Relaxed structures: I4/mmm NbPd3(001) on F-43m LiZnP(110)

3 cells of NbPd3(001) on 2 of LiZnP(110), with [100] along [1-10]; the film is strained by +3.2% and −2.6% in the plane and +0.1% along its normal. The learned potential PET-MAD placed the film on the substrate, for up to three pairs of terminations. DFT then relaxed up to 6 Å on each side of the interface, with the rest of the substrate held and the rest of the film rigid, and the same atoms of each slab alone.

The interface (22 Li, 9 Nb, 22 P, 27 Pd and 22 Zn atoms), relaxed in r2SCAN+rVV10:
102
Lattice="4.023 0 0 0 11.3789 0 0 0 46.08" pbc="T T F"
Li 0.002 5.625 6.87
Li 0.002 11.315 6.87
P 2.013 1.413 7.061
P 2.013 7.103 7.061
Zn 0 2.505 7.503
Zn 0 8.194 7.503
Zn 2.013 0.046 9.056
P 0.001 4.304 9.056
Zn 2.013 5.736 9.056
P 0.001 9.994 9.056
Li 2.012 2.892 9.158
Li 2.012 8.582 9.158
P 2.012 1.417 11.113
Zn 0 2.832 11.106
Li 0.002 5.682 11.097
P 2.012 7.106 11.113
Zn 0 8.521 11.106
Li 0.002 11.372 11.097
Zn 2.011 0 13.101
Li 2.011 2.845 13.101
P 0 4.267 13.101
Zn 2.011 5.689 13.101
Li 2.011 8.534 13.101
P 0 9.957 13.101
Li 0 0 15.113
P 2.011 1.422 15.113
Zn 0 2.845 15.113
Li 0 5.689 15.113
P 2.011 7.112 15.113
Zn 0 8.534 15.113
Zn 2.011 0 17.124
Li 2.011 2.845 17.124
P 0 4.267 17.124
Zn 2.011 5.689 17.124
Li 2.011 8.534 17.124
P 0 9.957 17.124
Li 0 0 19.136
P 2.011 1.422 19.136
Zn 0 2.845 19.136
Li 0 5.689 19.136
P 2.011 7.112 19.136
Zn 0 8.534 19.136
Zn 2.011 0 21.147
Li 2.011 2.845 21.147
P 0 4.267 21.147
Zn 2.011 5.689 21.147
Li 2.011 8.534 21.147
P 0 9.957 21.147
Li 0 0.035 23.116
P 2.011 7.105 23.129
Zn 0 8.527 23.128
P 2.011 1.452 23.194
Zn 0 2.835 23.168
Li 0 5.673 23.163
Li 2.011 8.64 25.024
Zn 2.011 5.598 25.086
P 4.022 10.042 25.127
Zn 2.011 0.028 25.174
P 0 4.2 25.165
Li 2.012 2.727 25.447
P 2.011 7.175 26.865
Li 4.022 5.881 26.997
Zn 4.022 8.537 27.032
Li 0 11.139 27.27
Zn 0.001 3.419 27.452
P 2.011 1.327 27.676
Pd 0 1.456 29.142
Nb 2.012 7.191 29.315
Pd 0 5.202 29.369
Pd 0 9.133 29.414
Nb 2.012 3.412 29.487
Nb 2.012 10.876 29.531
Pd 2.012 1.47 31.351
Pd 0.001 3.348 31.392
Pd 2.012 5.282 31.352
Pd 0 7.148 31.358
Pd 2.012 9.025 31.415
Pd 0 10.979 31.41
Nb 0 1.476 33.403
Pd 2.012 3.368 33.363
Nb 0 5.274 33.387
Pd 2.012 7.143 33.389
Nb 0 9.044 33.392
Pd 2.012 10.962 33.377
Pd 0 3.366 35.349
Pd 0 7.159 35.349
Pd 0 10.952 35.349
Pd 2.012 1.469 35.37
Pd 2.012 5.262 35.37
Pd 2.012 9.055 35.37
Pd 4.02 1.471 37.367
Nb 2.014 3.369 37.388
Pd 4.02 5.264 37.367
Nb 2.014 7.162 37.388
Pd 4.02 9.057 37.367
Nb 2.014 10.955 37.388
Pd 2.012 1.472 39.231
Pd 0.002 3.368 39.238
Pd 2.012 5.264 39.231
Pd 0.002 7.161 39.238
Pd 2.012 9.057 39.231
Pd 0.002 10.954 39.238

The strained slab of I4/mmm NbPd3(001) alone (9 Nb and 27 Pd atoms), relaxed in r2SCAN+rVV10:
36
Lattice="4.023 0 0 0 11.3789 0 0 0 23.04" pbc="T T F"
Pd 0 1.487 6.59
Pd 0 5.279 6.59
Pd 0 9.072 6.59
Nb 2.013 3.382 6.652
Nb 2.013 7.175 6.652
Nb 2.013 10.968 6.652
Pd 2.012 1.486 8.567
Pd 0.001 3.383 8.598
Pd 2.012 5.279 8.567
Pd 0.001 7.176 8.598
Pd 2.012 9.072 8.567
Pd 0.001 10.969 8.598
Nb 0.001 1.486 10.616
Pd 2.013 3.382 10.595
Nb 0.001 5.279 10.616
Pd 2.013 7.175 10.595
Nb 0.001 9.072 10.616
Pd 2.013 10.968 10.595
Pd 2.014 1.485 12.584
Pd 0.001 3.382 12.563
Pd 2.014 5.278 12.584
Pd 0.001 7.175 12.563
Pd 2.014 9.071 12.584
Pd 0.001 10.968 12.563
Pd 4.021 1.487 14.58
Nb 2.015 3.385 14.601
Pd 4.021 5.28 14.58
Nb 2.015 7.178 14.601
Pd 4.021 9.073 14.58
Nb 2.015 10.971 14.601
Pd 2.014 1.487 16.445
Pd 2.014 5.28 16.445
Pd 2.014 9.073 16.445
Pd 0.003 3.384 16.452
Pd 0.003 7.177 16.452
Pd 0.003 10.97 16.452

The interface (22 Li, 9 Nb, 22 P, 27 Pd and 22 Zn atoms), relaxed in r2SCAN+rVV10:
102
Lattice="4.023 0 0 0 11.3789 0 0 0 46.08" pbc="T T F"
Li 0.002 5.625 6.891
Li 0.002 11.315 6.891
P 2.013 1.413 7.082
P 2.013 7.103 7.082
Zn 0 2.505 7.524
Zn 0 8.194 7.524
Zn 2.013 0.046 9.078
P 0.001 4.304 9.077
Zn 2.013 5.736 9.078
P 0.001 9.994 9.077
Li 2.012 2.892 9.18
Li 2.012 8.582 9.18
P 2.012 1.417 11.134
Zn 0 2.832 11.127
Li 0.002 5.682 11.118
P 2.012 7.106 11.134
Zn 0 8.521 11.127
Li 0.002 11.372 11.118
Zn 2.011 0 13.123
Li 2.011 2.845 13.123
P 0 4.267 13.123
Zn 2.011 5.689 13.123
Li 2.011 8.534 13.123
P 0 9.957 13.123
Li 0 0 15.134
P 2.011 1.422 15.134
Zn 0 2.845 15.134
Li 0 5.689 15.134
P 2.011 7.112 15.134
Zn 0 8.534 15.134
Zn 2.011 0 17.146
Li 2.011 2.845 17.146
P 0 4.267 17.146
Zn 2.011 5.689 17.146
Li 2.011 8.534 17.146
P 0 9.957 17.146
Li 0 0 19.157
P 2.011 1.422 19.157
Zn 0 2.845 19.157
Li 0 5.689 19.157
P 2.011 7.112 19.157
Zn 0 8.534 19.157
Zn 2.011 0 21.169
Li 2.011 2.845 21.169
P 0 4.267 21.169
Zn 2.011 5.689 21.169
Li 2.011 8.534 21.169
P 0 9.957 21.169
Li 4.013 5.711 23.149
P 2.01 1.427 23.181
Zn 4.013 2.838 23.17
P 2.003 7.133 23.169
Zn 0.002 8.549 23.183
Li 4.021 11.376 23.186
Zn 2.001 5.71 25.14
Zn 1.975 0.019 25.219
Li 1.925 2.844 25.193
P 3.966 4.302 25.157
Li 2.086 8.52 25.208
P 0.031 9.967 25.199
Zn 3.866 2.855 27.07
Zn 0.166 8.462 27.075
P 1.774 1.447 27.214
Li 0.39 5.563 27.206
P 2.298 7.052 27.239
Li 3.672 11.279 27.329
Pd 3.081 5.688 29.25
Pd 1.212 0.003 29.293
Pd 3.157 1.883 29.303
Pd 1.143 3.786 29.278
Pd 1.154 7.579 29.299
Pd 3.214 9.478 29.305
Nb 1.164 1.887 31.209
Pd 3.161 3.807 31.184
Nb 1.135 5.671 31.195
Pd 3.184 7.571 31.222
Nb 1.162 9.486 31.206
Pd 3.197 11.367 31.217
Pd 3.184 1.898 33.24
Pd 1.164 3.787 33.205
Pd 3.178 5.68 33.244
Pd 1.173 7.577 33.216
Pd 3.187 9.474 33.242
Pd 1.175 11.376 33.216
Pd 1.172 1.89 35.222
Nb 3.178 3.787 35.185
Pd 1.172 5.683 35.222
Nb 3.178 7.58 35.185
Pd 1.172 9.476 35.222
Nb 3.178 11.373 35.185
Pd 3.186 1.89 37.208
Pd 1.174 3.786 37.239
Pd 3.186 5.683 37.208
Pd 1.174 7.579 37.239
Pd 3.186 9.476 37.208
Pd 1.174 11.372 37.239
Nb 1.173 1.892 39.13
Nb 1.173 5.685 39.13
Nb 1.173 9.478 39.13
Pd 3.183 3.79 39.205
Pd 3.183 7.583 39.205
Pd 3.183 11.376 39.205

The strained slab of I4/mmm NbPd3(001) alone (9 Nb and 27 Pd atoms), relaxed in r2SCAN+rVV10:
36
Lattice="4.023 0 0 0 11.3789 0 0 0 23.04" pbc="T T F"
Pd 1.155 0.027 6.615
Pd 3.167 1.924 6.58
Pd 1.155 3.82 6.615
Pd 3.167 5.717 6.58
Pd 1.155 7.613 6.615
Pd 3.167 9.51 6.58
Pd 3.166 0.027 8.449
Pd 3.166 3.82 8.449
Pd 3.166 7.613 8.449
Nb 1.155 1.923 8.454
Nb 1.155 5.716 8.454
Nb 1.155 9.509 8.454
Pd 1.155 0.027 10.464
Pd 3.167 1.923 10.5
Pd 1.155 3.82 10.464
Pd 3.167 5.716 10.5
Pd 1.155 7.613 10.464
Pd 3.167 9.509 10.5
Nb 3.164 0.027 12.432
Nb 3.164 3.82 12.432
Nb 3.164 7.613 12.432
Pd 1.157 1.923 12.469
Pd 1.157 5.716 12.469
Pd 1.157 9.509 12.469
Pd 1.16 0.026 14.486
Pd 3.171 1.923 14.454
Pd 1.16 3.819 14.486
Pd 3.171 5.715 14.454
Pd 1.16 7.612 14.486
Pd 3.171 9.508 14.454
Nb 1.158 1.925 16.376
Nb 1.158 5.718 16.376
Nb 1.158 9.511 16.376
Pd 3.168 0.029 16.451
Pd 3.168 3.822 16.451
Pd 3.168 7.615 16.451
